Relaxed point defects in CdGeIn2N4 (I-42m)

Each is one defect in a periodic cell, named by the atoms that it adds and removes. Nearby atoms may have rearranged, and its site needn't be the most stable one. Unless it was free, the lattice is the bulk crystal's, which may come from another functional.

One N vacancy (Cd8Ge8In16N31, charge +3), relaxed in r2SCAN:
63
Lattice="-9.9396 0 0 0 -9.9396 0 -4.9698 -4.9698 9.2716" pbc="T T T"
Ge -2.486 -7.459 0.01
Ge -7.46 -2.485 0.01
Cd -4.932 -0.001 0
N -3.552 -8.531 1.106
N -6.427 -6.424 1.14
N -1.401 -6.35 1.077
N -3.573 -3.572 1.085
N -8.535 -3.549 1.105
N -6.351 -1.403 1.082
N -1.439 -1.436 1.128
In -2.509 -9.961 2.319
In -4.946 -7.473 2.323
In -7.472 -4.942 2.325
In -2.51 -4.941 2.327
In -9.962 -2.508 2.319
In -4.938 -2.509 2.329
In -7.3 -10.166 2.52
In -10.164 -7.296 2.522
N -8.891 -11.029 3.539
N -3.902 -11.018 3.547
N -11.025 -8.891 3.536
N -6.044 -8.849 3.55
N -8.846 -6.042 3.549
N -3.904 -6.048 3.52
N -11.019 -3.904 3.547
N -6.047 -3.9 3.524
Cd -2.524 -7.433 4.648
Ge -4.973 -4.974 4.63
Cd -2.486 -2.485 4.631
Ge -4.962 -9.954 4.657
Ge -9.93 -9.931 4.661
Cd -7.452 -7.451 4.661
Ge -9.949 -4.963 4.656
Cd -7.436 -2.524 4.65
N -11.021 -11.015 5.735
N -6.06 -11.018 5.737
N -8.859 -8.858 5.742
N -3.904 -8.837 5.727
N -11.018 -6.062 5.734
N -6.045 -6.042 5.735
N -8.846 -3.902 5.732
N -3.892 -3.892 5.72
In -9.881 -12.409 6.898
In -4.98 -12.442 6.915
In -12.411 -9.875 6.894
In -4.982 -7.45 6.949
In -12.438 -4.98 6.913
In -7.452 -4.982 6.95
In -7.45 -9.933 6.962
In -9.933 -7.451 6.962
N -11.325 -13.523 8.143
N -13.524 -11.319 8.139
N -6.35 -13.497 8.198
N -8.533 -11.353 8.183
N -11.359 -8.529 8.181
N -6.376 -8.524 8.169
N -8.529 -6.374 8.172
N -13.498 -6.342 8.2
Ge -12.199 -12.197 9.009
Cd -5.119 -5.116 9.148
Cd -9.916 -9.914 9.242
Cd -4.972 -9.898 9.269
Ge -7.465 -7.467 9.264

One N vacancy (Cd8Ge8In16N31, charge +1), relaxed in r2SCAN:
63
Lattice="-9.9396 0 0 0 -9.9396 0 -4.9698 -4.9698 9.2716" pbc="T T T"
Cd -9.944 -9.941 0.031
Ge -2.475 -7.466 0.014
Cd -0.01 -4.959 0.012
Ge -7.468 -2.474 0.015
Ge -2.481 -2.481 0.01
Cd -4.959 -0.01 0.017
N -3.562 -8.536 1.104
N -6.379 -6.379 1.114
N -1.375 -6.41 1.111
N -8.54 -3.559 1.104
N -3.559 -3.555 1.114
N -6.411 -1.376 1.11
N -1.406 -1.404 1.122
In -7.531 -9.896 2.284
In -2.496 -9.942 2.332
In -9.884 -7.536 2.273
In -4.957 -7.465 2.331
In -7.463 -4.954 2.33
In -2.469 -4.982 2.317
In -9.942 -2.492 2.334
In -4.984 -2.468 2.322
N -8.867 -11.011 3.548
N -3.904 -11.012 3.544
N -11.009 -8.864 3.538
N -6.079 -8.866 3.508
N -8.863 -6.082 3.505
N -3.894 -6.043 3.527
N -11.013 -3.903 3.542
N -6.049 -3.889 3.532
Cd -7.452 -12.419 4.629
Ge -4.996 -9.939 4.626
Cd -7.458 -7.459 4.65
Cd -2.475 -7.444 4.606
Ge -9.941 -4.998 4.623
Ge -4.971 -4.968 4.628
Cd -2.489 -2.488 4.621
Ge -9.94 -9.939 4.655
N -11.028 -11.021 5.744
N -6.054 -11.013 5.745
N -3.905 -8.837 5.713
N -11.016 -6.057 5.736
N -6.048 -6.046 5.729
N -8.859 -3.917 5.724
N -3.892 -3.891 5.728
N -8.868 -8.862 5.754
In -9.92 -12.43 6.932
In -4.975 -12.432 6.936
In -12.431 -9.902 6.924
In -12.433 -4.98 6.929
In -7.455 -9.938 6.964
In -9.938 -7.451 6.965
In -4.976 -7.445 6.956
In -7.444 -4.976 6.957
N -11.35 -13.524 8.175
N -6.347 -13.516 8.2
N -8.529 -11.363 8.182
N -13.506 -11.34 8.166
N -11.364 -8.521 8.184
N -6.377 -8.527 8.181
N -8.528 -6.374 8.182
N -13.518 -6.341 8.2
Ge -12.344 -12.341 9.194
Cd -9.921 -9.917 9.261

One N vacancy (Cd8Ge8In16N31, charge +2, atomic moments summing to 0.6 μB), relaxed in r2SCAN:
63
Lattice="-9.9396 0 0 0 -9.9396 0 -4.9698 -4.9698 9.2716" pbc="T T T"
Ge -2.481 -7.463 0.013
Cd -0.01 -4.944 0.005
Ge -7.464 -2.479 0.014
Ge -2.487 -2.487 0.003
Cd -4.945 -0.01 0.011
N -3.557 -8.536 1.105
N -6.393 -6.391 1.122
N -1.387 -6.384 1.095
N -8.539 -3.555 1.104
N -3.564 -3.562 1.105
N -6.385 -1.39 1.099
N -1.42 -1.418 1.125
In -2.506 -9.954 2.328
In -4.949 -7.469 2.328
In -2.484 -4.966 2.324
In -7.468 -4.946 2.329
In -9.956 -2.504 2.327
In -4.965 -2.485 2.329
In -7.441 -10.006 2.38
In -9.997 -7.446 2.373
N -8.884 -11.025 3.549
N -3.903 -11.017 3.549
N -11.023 -8.881 3.545
N -6.063 -8.857 3.525
N -8.855 -6.065 3.521
N -3.899 -6.045 3.524
N -11.018 -3.904 3.547
N -6.049 -3.894 3.53
Ge -4.986 -9.947 4.638
Cd -2.495 -7.439 4.619
Ge -9.946 -4.988 4.635
Ge -4.972 -4.971 4.63
Cd -7.445 -2.496 4.631
Cd -2.488 -2.488 4.628
Ge -9.937 -9.937 4.664
Cd -7.454 -7.453 4.656
N -11.026 -11.021 5.745
N -6.061 -11.016 5.741
N -8.863 -8.861 5.749
N -3.909 -8.835 5.717
N -11.018 -6.062 5.736
N -6.046 -6.043 5.733
N -8.85 -3.913 5.723
N -3.893 -3.892 5.726
In -9.897 -12.424 6.914
In -4.979 -12.436 6.924
In -12.424 -9.885 6.907
In -12.434 -4.982 6.92
In -7.453 -9.934 6.964
In -9.934 -7.451 6.964
In -4.979 -7.444 6.956
In -7.446 -4.978 6.957
N -13.517 -11.326 8.149
N -11.334 -13.525 8.156
N -6.347 -13.506 8.2
N -8.532 -11.359 8.182
N -11.362 -8.526 8.182
N -6.377 -8.524 8.176
N -8.529 -6.374 8.177
N -13.509 -6.339 8.203
Ge -12.27 -12.269 9.098
Cd -9.912 -9.911 9.251
Cd -5.029 -5.025 9.252

One Cd vacancy (Cd7Ge8In16N32, charge -2), relaxed in r2SCAN:
63
Lattice="-9.9396 0 0 0 -9.9396 0 -4.9698 -4.9698 9.2716" pbc="T T T"
Ge -7.437 -7.44 0.023
Ge -2.498 -2.5 0.022
N -8.486 -8.484 1.097
N -3.576 -8.509 1.089
N -1.426 -6.362 1.09
N -6.345 -6.344 1.107
N -8.51 -3.575 1.089
N -3.594 -3.592 1.107
N -1.454 -1.452 1.1
N -6.361 -1.426 1.09
In -7.5 -9.938 2.234
In -2.437 -9.938 2.235
In -9.936 -7.501 2.235
In -9.937 -2.437 2.234
In -4.973 -7.459 2.328
In -7.459 -4.974 2.329
In -2.478 -4.964 2.327
In -4.962 -2.477 2.329
N -8.853 -11.024 3.524
N -3.875 -10.988 3.518
N -11.025 -8.852 3.525
N -6.061 -8.887 3.518
N -8.888 -6.061 3.518
N -3.893 -6.043 3.546
N -10.99 -3.876 3.517
N -6.043 -3.893 3.547
Cd -7.452 -12.424 4.646
Ge -9.937 -9.939 4.607
Ge -4.967 -9.937 4.632
Cd -12.425 -7.451 4.647
Cd -7.455 -7.455 4.605
Ge -9.938 -4.969 4.631
Cd -2.481 -2.482 4.604
Ge -4.966 -4.969 4.655
N -11.014 -11.014 5.713
N -6.02 -11.033 5.741
N -8.861 -8.862 5.713
N -3.917 -8.843 5.743
N -6.055 -6.056 5.734
N -11.032 -6.02 5.742
N -8.842 -3.917 5.741
N -3.88 -3.881 5.735
In -9.93 -12.429 6.931
In -12.427 -9.932 6.931
In -7.447 -9.947 6.931
In -9.944 -7.45 6.931
In -4.967 -12.47 7.025
In -4.969 -7.406 7.027
In -12.468 -4.968 7.027
In -7.406 -4.97 7.024
N -11.33 -13.477 8.17
N -6.425 -13.451 8.155
N -13.477 -11.332 8.169
N -8.56 -11.317 8.154
N -11.317 -8.56 8.153
N -6.4 -8.546 8.17
N -13.453 -6.422 8.16
N -8.544 -6.4 8.169
Ge -7.465 -12.411 9.239
Ge -12.408 -7.467 9.239
Cd -9.939 -9.938 9.261
Cd -4.967 -9.939 9.26
Cd -9.937 -4.968 9.26

One Ge vacancy (Cd8Ge7In16N32, charge -4), relaxed in r2SCAN:
63
Lattice="-9.9396 0 0 0 -9.9396 0 -4.9698 -4.9698 9.2716" pbc="T T T"
Ge -7.458 -7.46 0.012
Ge -2.481 -2.483 0.013
Cd -9.938 -9.943 0.058
N -8.519 -8.522 1.125
N -3.578 -8.533 1.067
N -6.365 -6.367 1.098
N -1.407 -6.362 1.066
N -8.53 -3.586 1.055
N -3.574 -3.576 1.098
N -6.354 -1.411 1.052
N -1.419 -1.422 1.125
In -4.949 -7.46 2.307
In -7.458 -4.951 2.302
In -2.481 -4.992 2.306
In -4.992 -2.484 2.301
In -7.491 -9.981 2.361
In -2.444 -9.913 2.369
In -9.968 -7.497 2.368
In -9.901 -2.45 2.363
N -8.77 -11.11 3.488
N -3.922 -11.023 3.51
N -6.019 -8.865 3.51
N -11.119 -8.762 3.5
N -8.859 -6.02 3.512
N -3.901 -6.04 3.538
N -11.017 -3.923 3.51
N -6.036 -3.905 3.533
Cd -12.415 -12.417 4.631
Cd -7.479 -12.401 4.615
Ge -4.971 -9.945 4.636
Cd -12.407 -7.473 4.632
Cd -7.466 -7.469 4.631
Ge -9.937 -4.971 4.637
Ge -4.971 -4.971 4.637
N -6.039 -6.037 5.739
N -3.906 -3.903 5.74
N -11.143 -11.132 5.775
N -6.029 -11.023 5.755
N -3.922 -8.86 5.758
N -8.75 -8.74 5.778
N -11.02 -6.02 5.76
N -8.858 -3.913 5.755
In -9.975 -12.382 6.897
In -12.393 -9.977 6.905
In -7.498 -9.905 6.9
In -9.903 -7.488 6.908
In -4.952 -12.419 6.965
In -4.991 -7.461 6.965
In -7.461 -4.988 6.965
In -12.42 -4.948 6.966
N -8.519 -11.363 8.147
N -11.36 -8.521 8.141
N -11.349 -13.518 8.21
N -6.367 -13.513 8.174
N -13.526 -11.349 8.217
N -6.362 -8.531 8.21
N -13.511 -6.37 8.171
N -8.53 -6.354 8.217
Cd -9.941 -9.94 9.204
Cd -9.939 -14.903 9.269
Ge -7.456 -12.424 9.263
Cd -4.975 -9.94 9.269
Ge -12.419 -7.463 9.258

One Ge vacancy (Cd8Ge7In16N32, charge -3, atomic moments summing to 0.7 μB), loosely relaxed in r2SCAN:
63
Lattice="-9.9396 0 0 0 -9.9396 0 -4.9698 -4.9698 9.2716" pbc="T T T"
Cd -9.95 -9.93 0.033
Ge -7.454 -7.446 0.009
Cd 0.001 -4.968 -0.001
Ge -2.494 -2.485 0.008
Cd -4.977 -0.004 0.002
N -8.542 -8.504 1.111
N -3.582 -8.529 1.065
N -6.37 -6.361 1.104
N -1.412 -6.36 1.065
N -8.538 -3.551 1.095
N -3.579 -3.571 1.102
N -6.393 -1.403 1.098
N -1.436 -1.399 1.111
In -7.458 -9.886 2.336
In -4.951 -7.451 2.306
In -7.464 -4.96 2.313
In -2.493 -4.993 2.305
In -9.995 -2.487 2.331
In -4.981 -2.478 2.313
In -2.458 -9.894 2.375
In -9.987 -7.484 2.376
N -8.663 -11.221 3.399
N -3.922 -11.017 3.517
N -11.067 -8.815 3.521
N -6.013 -8.846 3.528
N -8.864 -6.019 3.517
N -3.906 -6.037 3.544
N -11.036 -3.929 3.526
N -6.044 -3.897 3.538
Cd -2.492 -12.418 4.644
Ge -4.963 -9.937 4.644
Cd -12.397 -7.482 4.601
Cd -7.463 -7.448 4.646
Ge -9.944 -4.977 4.643
Ge -4.973 -4.968 4.648
Cd -7.423 -12.458 4.709
N -11.087 -11.129 5.722
N -8.755 -8.791 5.723
N -3.908 -3.899 5.748
N -6.024 -11.016 5.76
N -3.904 -8.859 5.757
N -11.024 -6.034 5.756
N -6.042 -6.033 5.75
N -8.866 -3.917 5.761
In -9.981 -12.387 6.911
In -12.353 -9.978 6.871
In -7.494 -9.899 6.91
In -9.903 -7.521 6.872
In -4.946 -12.411 6.977
In -4.984 -7.465 6.961
In -12.417 -4.956 6.962
In -7.47 -4.994 6.977
N -8.527 -11.354 8.146
N -11.354 -13.519 8.214
N -6.377 -13.504 8.166
N -13.502 -11.324 8.201
N -11.36 -8.519 8.152
N -6.362 -8.526 8.214
N -13.517 -6.364 8.175
N -8.556 -6.375 8.204
Cd -9.942 -9.939 9.216
Ge -7.462 -12.419 9.257
Ge -12.43 -7.451 9.259

One In vacancy (Cd8Ge8In15N32, charge -3), loosely relaxed in r2SCAN:
63
Lattice="-9.9396 0 0 0 -9.9396 0 -4.9698 -4.9698 9.2716" pbc="T T T"
Ge -7.449 -7.49 0.016
Ge -2.485 -7.423 0.021
Cd -4.959 -4.957 0.001
Ge -2.47 -2.489 0.001
Cd -4.981 -0.012 0
Cd -9.946 -9.82 0.094
Cd -9.932 -5.089 0.089
N -8.493 -8.534 1.069
N -3.586 -8.546 1.084
N -6.352 -6.366 1.084
N -1.447 -6.369 1.071
N -8.534 -3.574 1.087
N -3.551 -3.553 1.111
N -6.389 -1.417 1.109
N -1.403 -1.397 1.088
In -7.513 -9.891 2.298
In -2.44 -9.89 2.332
In -4.969 -7.455 2.323
In -7.504 -5.025 2.331
In -2.429 -5.018 2.301
In -9.938 -2.487 2.309
In -4.97 -2.485 2.314
N -8.853 -11.039 3.548
N -3.908 -11.006 3.523
N -6.06 -8.86 3.543
N -3.882 -6.048 3.545
N -6.036 -3.904 3.521
N -11.019 -8.907 3.554
N -8.865 -6.001 3.557
N -11.028 -3.868 3.551
Cd -7.582 -7.462 4.525
Cd -12.299 -7.447 4.525
Cd -2.5 -12.414 4.623
Ge -9.975 -9.945 4.617
Ge -4.97 -9.927 4.635
Ge -9.904 -4.964 4.621
Ge -4.971 -4.983 4.634
Cd -7.442 -2.494 4.622
N -6.039 -11.017 5.742
N -3.885 -8.84 5.718
N -6.058 -6.069 5.717
N -3.904 -3.892 5.741
N -11.028 -11.045 5.752
N -8.87 -8.899 5.753
N -11.009 -6.011 5.755
N -8.852 -3.863 5.755
In -12.423 -9.93 6.933
In -9.938 -7.456 6.924
In -4.971 -7.455 6.948
In -7.454 -4.978 6.935
In -9.939 -12.423 6.952
In -4.97 -12.424 6.982
In -7.448 -9.941 6.971
In -12.432 -4.97 6.969
N -11.321 -13.51 8.149
N -13.462 -11.354 8.149
N -6.415 -13.494 8.151
N -8.557 -11.341 8.155
N -11.347 -8.521 8.163
N -6.356 -8.54 8.183
N -13.523 -6.372 8.182
N -8.529 -6.389 8.165
Ge -12.436 -7.453 9.271

One In vacancy (Cd8Ge8In15N32, charge -2, atomic moments summing to 0.7 μB), loosely relaxed in r2SCAN:
63
Lattice="-9.9396 0 0 0 -9.9396 0 -4.9698 -4.9698 9.2716" pbc="T T T"
Ge -2.479 -7.425 0.024
Ge -7.472 -2.479 0.002
Ge -2.479 -2.487 0
Cd -4.97 -0.015 0.007
Cd -9.974 -9.843 0.075
Cd -9.943 -5.069 0.075
N -8.443 -8.583 1.02
N -3.58 -8.545 1.086
N -6.351 -6.361 1.09
N -1.433 -6.369 1.072
N -8.544 -3.565 1.089
N -3.562 -3.552 1.105
N -6.394 -1.41 1.11
N -1.414 -1.398 1.094
In -7.487 -9.922 2.337
In -2.439 -9.887 2.34
In -4.958 -7.457 2.322
In -7.474 -4.986 2.306
In -2.445 -5.02 2.286
In -9.949 -2.483 2.312
In -4.969 -2.481 2.317
N -3.907 -11.005 3.524
N -6.053 -8.858 3.543
N -3.888 -6.044 3.541
N -11.035 -3.882 3.537
N -6.044 -3.894 3.529
N -8.861 -11.04 3.554
N -11.015 -8.897 3.555
N -8.787 -5.978 3.604
Cd -12.318 -7.453 4.519
Cd -2.5 -12.414 4.618
Ge -9.976 -9.943 4.622
Ge -4.966 -9.93 4.638
Cd -7.539 -7.484 4.578
Ge -9.946 -4.97 4.621
Ge -4.972 -4.979 4.632
Cd -7.449 -2.492 4.636
N -6.043 -11.013 5.74
N -3.887 -8.832 5.718
N -6.06 -6.063 5.72
N -11.02 -6.029 5.75
N -8.866 -3.896 5.741
N -3.905 -3.889 5.738
N -11.025 -11.051 5.753
N -8.872 -8.902 5.755
In -12.422 -9.925 6.921
In -9.942 -7.463 6.929
In -7.455 -4.981 6.945
In -9.942 -12.429 6.952
In -4.973 -12.421 6.972
In -7.449 -9.943 6.976
In -4.974 -7.454 6.953
In -12.44 -4.976 6.955
N -13.47 -11.343 8.144
N -11.334 -13.525 8.16
N -6.41 -13.493 8.151
N -8.554 -11.354 8.151
N -11.359 -8.517 8.166
N -6.363 -8.533 8.182
N -13.531 -6.355 8.193
N -8.537 -6.389 8.163
Ge -12.399 -12.414 9.261
Cd -9.924 -9.925 9.256

One interstitial N atom (Cd8Ge8In16N33, charge +1, atomic moments summing to 1.5 μB), loosely relaxed in r2SCAN:
65
Lattice="-9.9396 0 0 0 -9.9396 0 -4.9698 -4.9698 9.2716" pbc="T T T"
Cd -9.933 -4.978 0.018
Ge -2.507 -2.506 -0.001
N -3.549 -8.539 1.099
N -6.267 -6.301 1.077
N -1.474 -6.322 1.084
N -8.523 -3.558 1.094
N -3.587 -3.557 1.094
N -6.341 -1.43 1.087
N -1.452 -1.448 1.126
N -9.296 -8.662 1.152
N -8.019 -8.5 1.15
In -2.492 -9.952 2.329
In -4.932 -7.451 2.322
In -7.441 -4.969 2.298
In -2.531 -4.926 2.326
In -9.931 -2.481 2.309
In -4.956 -2.508 2.335
In -7.299 -10.094 2.472
In -10.238 -7.314 2.534
N -8.873 -11.007 3.542
N -3.89 -11.032 3.548
N -8.866 -6.046 3.515
N -11.016 -3.886 3.52
N -6.05 -3.904 3.546
N -11.117 -8.872 3.64
N -5.99 -8.852 3.573
N -3.891 -6.038 3.556
Cd -12.413 -12.424 4.641
Cd -7.452 -7.457 4.603
Ge -9.94 -4.952 4.621
Cd -7.429 -2.495 4.647
Ge -4.934 -9.955 4.666
Ge -9.943 -9.926 4.652
Cd -2.555 -7.427 4.724
Ge -4.971 -4.971 4.653
N -11.006 -11.021 5.735
N -6.033 -11.024 5.743
N -8.847 -8.851 5.725
N -6.048 -6.062 5.736
N -11.006 -6.033 5.722
N -8.841 -3.894 5.687
N -3.887 -3.889 5.744
N -3.892 -8.881 5.776
In -9.867 -12.409 6.884
In -12.398 -9.929 6.944
In -7.436 -9.932 6.942
In -4.984 -7.483 6.949
In -9.93 -7.445 6.933
In -12.405 -4.953 6.945
In -7.484 -4.988 6.909
In -4.957 -12.431 6.966
N -11.252 -13.488 8.104
N -6.42 -13.492 8.118
N -8.517 -11.341 8.146
N -13.48 -6.38 8.148
N -13.467 -11.348 8.185
N -11.34 -8.514 8.151
N -6.376 -8.542 8.188
N -8.528 -6.383 8.162
Cd -5.19 -5.189 9.033
Ge -12.19 -12.287 9.14
Cd -9.884 -9.89 9.208
Ge -7.467 -12.425 9.256
Ge -12.412 -7.459 9.265
Cd -9.914 -4.976 9.266

One interstitial N atom (Cd8Ge8In16N33, charge +3), loosely relaxed in r2SCAN:
65
Lattice="-9.9396 0 0 0 -9.9396 0 -4.9698 -4.9698 9.2716" pbc="T T T"
N -6.41 -6.417 1.048
N -3.525 -3.53 1.047
N -8.547 -8.553 1.062
N -3.533 -8.55 1.091
N -1.39 -6.407 1.09
N -8.553 -3.541 1.078
N -6.4 -1.387 1.077
N -1.386 -1.392 1.063
In -5.049 -7.601 2.17
In -7.629 -5.073 2.15
In -2.338 -4.888 2.167
In -4.868 -2.31 2.15
In -7.483 -9.936 2.299
In -2.443 -9.947 2.3
In -9.932 -7.497 2.299
In -9.944 -2.458 2.299
N -5.059 -4.881 2.688
N -4.252 -5.693 3.337
N -8.867 -11.014 3.513
N -3.868 -11.018 3.534
N -10.993 -8.886 3.517
N -6.054 -8.864 3.53
N -8.863 -6.072 3.534
N -5.815 -4.121 3.454
N -11.018 -3.886 3.531
Ge -9.927 -9.952 4.636
Ge -4.964 -9.943 4.61
Cd -7.458 -7.469 4.628
Ge -9.937 -4.976 4.61
Cd -12.412 -2.483 4.629
Cd -7.563 -12.316 4.733
Cd -12.277 -7.604 4.771
Ge -4.97 -4.972 5.05
N -11.013 -11.025 5.721
N -6.043 -11.034 5.697
N -8.854 -8.867 5.721
N -3.886 -8.858 5.705
N -11.022 -6.055 5.704
N -8.846 -3.897 5.697
N -6.092 -6.111 5.865
N -3.83 -3.851 5.866
In -9.943 -12.415 6.948
In -7.464 -9.94 6.948
In -4.992 -12.368 7.014
In -12.404 -9.962 6.955
In -9.918 -7.477 6.955
In -4.939 -7.526 7.019
In -12.353 -5.004 7.02
In -7.512 -4.95 7.013
N -11.317 -13.501 8.166
N -6.383 -13.498 8.163
N -8.53 -11.351 8.165
N -13.499 -11.331 8.168
N -6.38 -8.563 8.167
N -11.343 -8.538 8.162
N -13.49 -6.392 8.164
N -8.549 -6.383 8.169
Ge -12.448 -12.459 9.231
Cd -9.938 -9.942 9.24
Cd -4.974 -9.948 9.232
Ge -7.42 -7.431 9.232
Cd -9.931 -4.965 9.233
Cd -4.965 -4.974 9.231
Ge -7.455 -12.426 9.255
Ge -12.416 -7.464 9.253

One interstitial N atom (Cd8Ge8In16N33, charge -1), loosely relaxed in r2SCAN:
65
Lattice="-9.9396 0 0 0 -9.9396 0 -4.9698 -4.9698 9.2716" pbc="T T T"
Ge -2.491 -7.438 -0.001
Cd -9.934 -4.965 0.01
Ge -7.461 -2.496 0.007
Ge -2.514 -2.503 0.023
N -7.96 -8.838 0.542
N -3.567 -8.523 1.097
N -6.337 -6.31 1.075
N -1.447 -6.332 1.099
N -8.548 -3.554 1.118
N -3.587 -3.588 1.099
N -6.356 -1.462 1.114
N -1.472 -1.468 1.169
N -9.036 -8.896 1.446
In -2.49 -9.922 2.339
In -4.983 -7.449 2.307
In -7.459 -4.961 2.317
In -2.513 -4.955 2.34
In -4.953 -2.505 2.326
In -7.453 -10.039 2.372
In -10.066 -7.405 2.407
In -9.946 -2.484 2.365
N -3.9 -11.022 3.541
N -6.058 -8.87 3.516
N -8.881 -6.021 3.538
N -6.029 -3.911 3.541
N -8.868 -11.089 3.644
N -11.11 -8.839 3.63
N -3.911 -6.047 3.55
N -11.043 -3.893 3.565
Ge -9.947 -9.911 4.631
Ge -4.973 -9.938 4.626
Cd -7.475 -7.452 4.591
Cd -7.385 -2.507 4.647
Cd -12.431 -12.417 4.67
Cd -12.455 -7.388 4.702
Ge -9.948 -4.957 4.66
Ge -4.968 -4.973 4.667
N -11.025 -10.978 5.721
N -6.026 -11.012 5.749
N -8.861 -8.839 5.738
N -3.925 -8.837 5.714
N -6.067 -6.057 5.737
N -8.801 -3.911 5.696
N -11.028 -6.007 5.784
N -3.89 -3.896 5.769
In -9.799 -12.34 6.805
In -12.423 -9.881 6.898
In -7.428 -9.908 6.937
In -4.943 -12.417 6.993
In -4.99 -7.462 6.951
In -9.937 -7.431 6.959
In -7.469 -4.984 6.965
In -12.42 -4.906 7.08
N -11.145 -13.377 7.981
N -13.464 -11.271 8.138
N -6.39 -13.486 8.167
N -8.489 -11.309 8.151
N -11.352 -8.518 8.158
N -6.384 -8.522 8.193
N -13.515 -6.415 8.161
N -8.547 -6.368 8.208
Ge -12.229 -12.326 9.09
Cd -9.918 -9.914 9.215
Cd -5.129 -5.113 9.202
Cd -10.005 -14.862 9.267

One interstitial N atom (Cd8Ge8In16N33, charge -3), loosely relaxed in r2SCAN:
65
Lattice="-9.9396 0 0 0 -9.9396 0 -4.9698 -4.9698 9.2716" pbc="T T T"
Cd -9.933 -9.912 0.02
Ge -7.433 -7.479 0.035
Ge -2.47 -7.519 0.041
Cd -4.999 -4.979 0.02
Ge -7.392 -2.503 0.042
Cd -5.016 -9.897 0.055
N -1.181 -3.791 0.661
N -8.517 -8.533 1.136
N -3.643 -8.501 1.129
N -6.379 -6.394 1.135
N -3.762 -3.486 1.06
N -6.41 -1.33 1.13
N -1.484 -1.209 1.061
N -1.377 -6.59 1.18
N -8.322 -3.596 1.18
In -2.369 -4.879 2.112
In -10.033 -2.604 2.112
In -2.537 -9.89 2.326
In -5.021 -2.436 2.326
In -7.5 -9.949 2.392
In -9.912 -7.505 2.426
In -4.964 -7.412 2.391
In -7.407 -5 2.427
N -8.951 -11.089 3.481
N -3.822 -5.961 3.48
N -3.904 -11.008 3.568
N -11.068 -8.887 3.596
N -6.056 -8.855 3.585
N -8.827 -6.085 3.634
N -11.004 -3.907 3.621
N -6.024 -3.844 3.595
Ge -9.995 -10.021 4.626
Cd -2.48 -7.389 4.622
Ge -4.89 -4.918 4.624
Cd -7.522 -2.491 4.621
Cd -2.467 -2.505 4.599
Ge -4.969 -9.942 4.669
Ge -9.941 -4.972 4.687
Cd -7.414 -7.497 4.848
N -6.054 -11.042 5.739
N -8.935 -8.978 5.711
N -3.869 -8.857 5.738
N -5.933 -5.977 5.71
N -11.039 -11.086 5.764
N -10.99 -6.083 5.785
N -8.829 -3.922 5.784
N -3.825 -3.874 5.764
In -4.983 -12.461 6.939
In -12.39 -9.929 6.939
In -9.909 -12.453 6.98
In -7.453 -9.96 6.985
In -9.827 -7.478 6.988
In -4.95 -7.457 6.984
In -7.433 -5.085 6.986
In -12.397 -5.003 6.981
N -6.901 -8.009 7.427
N -6.393 -13.522 8.139
N -13.443 -11.409 8.13
N -11.328 -8.519 8.139
N -11.354 -13.497 8.181
N -8.512 -11.367 8.218
N -13.483 -6.399 8.219
N -8.645 -6.265 8.283
Cd -14.741 -10.11 9.226
Ge -7.394 -7.516 9.259

One interstitial N atom (Cd8Ge8In16N33, charge +2, atomic moments summing to 0.7 μB), loosely relaxed in r2SCAN:
65
Lattice="-9.9396 0 0 0 -9.9396 0 -4.9698 -4.9698 9.2716" pbc="T T T"
Cd -9.927 -4.956 0.015
N -9.255 -8.701 1.132
N -8.061 -8.554 1.064
N -3.542 -8.535 1.106
N -6.319 -6.334 1.104
N -1.44 -6.331 1.084
N -3.58 -3.566 1.088
N -8.525 -3.548 1.102
N -6.337 -1.42 1.081
N -1.448 -1.447 1.13
In -2.493 -9.955 2.328
In -4.931 -7.459 2.322
In -7.453 -4.951 2.31
In -2.527 -4.924 2.325
In -9.939 -2.486 2.318
In -4.943 -2.514 2.327
In -7.267 -10.165 2.534
In -10.27 -7.267 2.591
N -3.891 -11.028 3.545
N -8.859 -6.04 3.534
N -3.894 -6.038 3.544
N -11.021 -3.889 3.529
N -6.043 -3.903 3.538
N -8.875 -11.022 3.555
N -11.082 -8.876 3.616
N -6.005 -8.848 3.568
Cd -12.417 -12.423 4.644
Cd -7.451 -7.457 4.629
Ge -4.969 -4.971 4.649
Ge -9.946 -4.943 4.637
Ge -4.936 -9.954 4.66
Ge -9.927 -9.93 4.665
Cd -2.556 -7.419 4.714
Cd -7.418 -2.515 4.662
N -11.009 -11.015 5.735
N -6.037 -11.015 5.74
N -8.846 -8.851 5.739
N -3.889 -8.865 5.749
N -6.048 -6.054 5.739
N -11.007 -6.04 5.728
N -8.847 -3.888 5.701
N -3.888 -3.889 5.742
In -9.863 -12.396 6.887
In -4.959 -12.423 6.948
In -12.395 -9.896 6.919
In -4.986 -7.489 6.933
In -9.929 -7.444 6.947
In -12.41 -4.958 6.937
In -7.491 -4.987 6.906
In -7.437 -9.933 6.953
N -11.265 -13.486 8.113
N -6.399 -13.493 8.129
N -13.476 -11.318 8.156
N -8.515 -11.342 8.169
N -11.341 -8.516 8.165
N -6.37 -8.538 8.185
N -13.485 -6.377 8.151
N -8.525 -6.378 8.168
Cd -5.238 -5.239 8.978
Ge -12.173 -12.219 9.069
Cd -9.895 -9.897 9.224
Ge -7.457 -12.43 9.266
Ge -12.417 -7.457 9.27
Ge -7.474 -7.478 9.268
Cd -9.903 -4.969 9.27
